Relaxed structures from a DFT study of benzaldehyde adsorbed on bare W(110)

They can include metastable forms and reference structures, such as a clean host or a free molecule. Learned potentials proposed many of the starting structures, and made any amorphous part.

A slab (C7H6OW64), relaxed in r2SCAN+rVV10 with the first 32 atoms held:
78
Lattice="10.9511 0 0 -3.6504 10.3248 0 0 0 28" pbc="T T F"
W 0.913 1.291 5
W 3.65 1.291 5
W 6.388 1.291 5
W 9.126 1.291 5
W 0 3.872 5
W 2.738 3.872 5
W 5.476 3.872 5
W 8.213 3.872 5
W -0.913 6.453 5
W 1.825 6.453 5
W 4.563 6.453 5
W 7.301 6.453 5
W -1.825 9.034 5
W 0.913 9.034 5
W 3.65 9.034 5
W 6.388 9.034 5
W 0 0 7.235
W 2.738 0 7.235
W 5.476 0 7.235
W 8.213 0 7.235
W -0.913 2.581 7.235
W 1.825 2.581 7.235
W 4.563 2.581 7.235
W 7.301 2.581 7.235
W -1.825 5.162 7.235
W 0.913 5.162 7.235
W 3.65 5.162 7.235
W 6.388 5.162 7.235
W -2.738 7.744 7.235
W 0 7.744 7.235
W 2.738 7.744 7.235
W 5.476 7.744 7.235
W 0.904 1.291 9.485
W 3.644 1.281 9.455
W 6.375 1.3 9.486
W 9.124 1.3 9.478
W -0.009 3.876 9.472
W 2.74 3.851 9.464
W 5.47 3.876 9.464
W 8.202 3.88 9.488
W 1.841 6.449 9.495
W -0.911 6.452 9.476
W 4.56 6.47 9.488
W 7.304 6.463 9.456
W -1.825 9.035 9.478
W 0.933 9.023 9.488
W 3.649 9.046 9.461
W 6.385 9.041 9.481
W 2.74 0.001 11.625
W 8.197 0.013 11.628
W 10.939 0.006 11.647
W 1.81 2.555 11.612
W 10.024 2.594 11.646
W -1.82 5.178 11.636
W 0.876 5.163 11.645
W -2.741 7.75 11.622
W -0.033 7.754 11.631
W 5.483 7.766 11.612
W 1.827 10.318 11.625
W 4.55 2.568 11.73
W 7.329 2.568 11.659
W 3.597 5.146 11.679
W 6.405 5.181 11.719
W 2.722 7.767 11.852
C 6.097 3.474 13.623
C 2.581 5.95 13.612
C 3.643 3.68 13.793
C 3.763 5.13 13.849
C 5.087 5.724 13.8
O 2.696 7.312 13.767
C 4.803 2.832 13.889
H 6.969 2.858 13.92
C 6.263 4.905 13.893
H 1.62 5.534 13.976
H 2.686 3.267 14.12
H 5.15 6.767 14.114
H 7.126 5.26 14.44
H 4.76 1.931 14.488

A slab (C7H6OW64), relaxed in r2SCAN+rVV10 with the first 32 atoms held:
78
Lattice="10.9511 0 0 -3.6504 10.3248 0 0 0 28" pbc="T T F"
W 0.913 1.291 5
W 3.65 1.291 5
W 6.388 1.291 5
W 9.126 1.291 5
W 0 3.872 5
W 2.738 3.872 5
W 5.476 3.872 5
W 8.213 3.872 5
W -0.913 6.453 5
W 1.825 6.453 5
W 4.563 6.453 5
W 7.301 6.453 5
W -1.825 9.034 5
W 0.913 9.034 5
W 3.65 9.034 5
W 6.388 9.034 5
W 0 0 7.235
W 2.738 0 7.235
W 5.476 0 7.235
W 8.213 0 7.235
W -0.913 2.581 7.235
W 1.825 2.581 7.235
W 4.563 2.581 7.235
W 7.301 2.581 7.235
W -1.825 5.162 7.235
W 0.913 5.162 7.235
W 3.65 5.162 7.235
W 6.388 5.162 7.235
W -2.738 7.744 7.235
W 0 7.744 7.235
W 2.738 7.744 7.235
W 5.476 7.744 7.235
W 0.91 1.284 9.467
W 3.635 1.283 9.474
W 6.377 1.298 9.479
W 9.129 1.288 9.476
W 2.74 3.847 9.473
W 0.009 3.858 9.487
W 5.467 3.881 9.486
W 8.217 3.872 9.468
W -0.912 6.449 9.468
W 1.834 6.443 9.477
W 4.58 6.474 9.469
W 7.291 6.464 9.498
W -1.823 9.029 9.483
W 0.916 9.034 9.46
W 3.676 9.027 9.48
W 6.402 9.045 9.463
W 0.008 0.001 11.623
W -0.91 2.581 11.641
W 7.336 2.564 11.632
W 6.439 5.105 11.632
W -1.805 5.161 11.642
W 0.014 7.73 11.635
W 2.689 7.748 11.621
W 8.21 7.744 11.64
W -0.899 10.311 11.623
W 1.839 10.302 11.625
W 4.569 10.315 11.626
W 1.847 2.578 11.746
W 0.888 5.2 11.651
W 3.661 5.171 11.668
W 4.599 2.531 11.774
W 5.494 7.739 11.825
C 3.802 6.707 13.459
C 2.275 4.692 13.604
C 4.722 4.401 13.718
O 5.036 7.269 13.702
C 3.594 5.29 13.826
H 2.944 7.37 13.779
C 3.219 2.42 13.928
C 4.569 2.954 13.922
C 2.056 3.263 13.882
H 1.418 5.351 13.862
H 5.703 4.822 13.98
H 3.1 1.424 14.342
H 5.32 2.435 14.504
H 1.2 2.989 14.486

A slab (C7H6OW64), relaxed in rev-vdW-DF2 with the first 32 atoms held:
78
Lattice="10.9873 0 0 -3.6624 10.3589 0 0 0 28.0924" pbc="T T F"
W 0.916 1.295 5.016
W 3.662 1.295 5.016
W 6.409 1.295 5.016
W 9.156 1.295 5.016
W 0 3.885 5.016
W 2.747 3.885 5.016
W 5.494 3.885 5.016
W 8.24 3.885 5.016
W -0.916 6.474 5.016
W 1.831 6.474 5.016
W 4.578 6.474 5.016
W 7.325 6.474 5.016
W -1.831 9.064 5.016
W 0.916 9.064 5.016
W 3.662 9.064 5.016
W 6.409 9.064 5.016
W 0 0 7.259
W 2.747 0 7.259
W 5.494 0 7.259
W 8.24 0 7.259
W -0.916 2.59 7.259
W 1.831 2.59 7.259
W 4.578 2.59 7.259
W 7.325 2.59 7.259
W -1.831 5.179 7.259
W 0.916 5.179 7.259
W 3.662 5.179 7.259
W 6.409 5.179 7.259
W -2.747 7.77 7.259
W 0 7.77 7.259
W 2.747 7.77 7.259
W 5.494 7.77 7.259
W 0.907 1.296 9.512
W 3.657 1.285 9.484
W 6.396 1.304 9.514
W 9.153 1.303 9.506
W -0.009 3.889 9.499
W 2.749 3.864 9.491
W 5.487 3.889 9.492
W 8.228 3.894 9.515
W -0.914 6.473 9.504
W 1.848 6.471 9.523
W 4.574 6.49 9.517
W 7.328 6.484 9.484
W -1.83 9.065 9.507
W 0.937 9.052 9.516
W 3.66 9.075 9.491
W 6.406 9.071 9.509
W 1.81 2.558 11.643
W 5.507 7.8 11.642
W 8.227 0.018 11.663
W 10.978 0.007 11.681
W 7.353 2.577 11.689
W 10.055 2.604 11.681
W -1.825 5.199 11.67
W 0.878 5.173 11.675
W 3.606 5.159 11.707
W 6.426 5.202 11.743
W -2.746 7.78 11.658
W -0.029 7.773 11.663
W -0.913 10.355 11.663
W 1.833 10.35 11.659
W 4.56 2.579 11.754
W 2.733 7.791 11.876
C 6.146 3.477 13.669
C 2.637 5.978 13.678
O 2.757 7.347 13.808
C 4.846 2.842 13.933
C 3.689 3.697 13.855
C 6.319 4.909 13.94
C 3.818 5.15 13.892
C 5.149 5.738 13.861
H 7.023 2.85 13.961
H 1.669 5.57 14.051
H 2.725 3.286 14.186
H 5.222 6.787 14.178
H 4.8 1.921 14.516
H 7.205 5.266 14.467

A slab (C7H6OW64), relaxed in vdW-DF2 with the first 32 atoms held:
78
Lattice="11.2424 0 0 -3.7475 10.5994 0 0 0 28.7448" pbc="T T F"
W 0.937 1.325 5.133
W 3.747 1.325 5.133
W 6.558 1.325 5.133
W 9.369 1.325 5.133
W 0 3.975 5.133
W 2.811 3.975 5.133
W 5.622 3.975 5.133
W 8.431 3.975 5.133
W -0.937 6.625 5.133
W 1.873 6.625 5.133
W 4.684 6.625 5.133
W 7.495 6.625 5.133
W -1.874 9.274 5.133
W 0.937 9.274 5.133
W 3.747 9.274 5.133
W 6.558 9.274 5.133
W 0 0 7.428
W 2.811 0 7.428
W 5.622 0 7.428
W 8.431 0 7.428
W -0.937 2.65 7.428
W 1.873 2.65 7.428
W 4.684 2.65 7.428
W 7.495 2.65 7.428
W -1.874 5.299 7.428
W 0.937 5.299 7.428
W 3.747 5.299 7.428
W 6.558 5.299 7.428
W -2.811 7.95 7.428
W 0 7.95 7.428
W 2.811 7.95 7.428
W 5.622 7.95 7.428
W 0.929 1.323 9.735
W 3.747 1.315 9.716
W 6.542 1.334 9.74
W 9.364 1.335 9.729
W -0.007 3.978 9.718
W 2.818 3.951 9.715
W 5.613 3.98 9.73
W 8.418 3.984 9.736
W -0.935 6.626 9.723
W 1.892 6.622 9.743
W 7.498 6.632 9.709
W -1.87 9.276 9.73
W 0.963 9.257 9.743
W 3.744 9.284 9.716
W 6.557 9.281 9.73
W 4.674 6.636 9.75
W 8.423 0.026 11.934
W 1.843 2.604 11.906
W -1.869 5.319 11.934
W 0.888 5.273 11.925
W -0.014 7.939 11.938
W -2.796 7.967 11.932
W 5.654 7.999 11.902
W -0.93 10.589 11.941
W 1.883 10.585 11.931
W 11.238 0.009 11.957
W 4.662 2.644 12.046
W 7.519 2.639 11.958
W 10.286 2.663 11.955
W 3.677 5.267 11.978
W 6.585 5.341 12.014
W 2.813 7.973 12.175
C 2.892 6.138 14.143
O 3.01 7.518 14.148
C 6.338 3.531 14.239
C 3.886 3.84 14.335
C 4.053 5.291 14.282
C 5.409 5.832 14.31
C 5.011 2.962 14.387
C 6.53 4.961 14.379
H 7.183 2.893 14.501
H 1.94 5.762 14.524
H 2.914 3.458 14.625
H 5.522 6.87 14.6
H 4.901 1.979 14.824
H 7.474 5.333 14.752
